Relaxed surfaces of MgS3ZnGaCl (Pm)

Miller indices refer to the conventional cell with roughly a = 6.5 Å, b = 3.7 Å, c = 12.6 Å, beta = 90.0°. A slab's termination, or an adsorbate's site, needn't be the most stable one. Unless it was free, the lattice is the bulk crystal's, which may come from another functional.

A (001) slab (2 Cl, 2 Ga, 2 Mg, 6 S and 2 Zn atoms), relaxed in r2SCAN with the first 6 atoms held:
14
Lattice="3.7369 0 0 0 6.4998 0 0 0 23.3488" pbc="T T F"
S 0 2.209 10.336
S 1.868 5.502 10.293
Ga 1.868 1.127 11.269
Zn 0 4.404 11.303
S 1.868 1.133 13.431
S 0 4.398 13.486
S 0 0.076 7.157
S 1.868 3.373 7.167
Zn 0 2.288 7.95
Ga 1.868 5.482 7.947
Mg 0 0.012 14.82
Mg 1.868 3.348 14.79
Cl 0 2.192 16.113
Cl 1.868 5.496 16.186
